Relaxed structures from a DFT study of gaseous AuF2; name: gold difluoride

They can include metastable forms and fragments. An ion may have rearranged or come apart. Learned potentials proposed many of the starting structures.

The neutral form of AuF2 (1 Au and 2 F atoms, doublet), relaxed in ωB97X-D3(BJ):
3
pbc="F F F"
Au 0.002 0.003 0.001
F -1.587 0.395 0.943
F 1.586 -0.399 -0.945

The cation of AuF2 (1 Au and 2 F atoms, charge +1, triplet), relaxed in ωB97X-D3(BJ):
3
pbc="F F F"
Au 0 0 0
F -1.543 0.372 0.928
F 1.543 -0.372 -0.928

The anion of AuF2 (1 Au and 2 F atoms, charge -1, singlet), relaxed in ωB97X-D3(BJ):
3
pbc="F F F"
Au 0 0 0
F -1.666 0.401 1.012
F 1.666 -0.401 -1.012
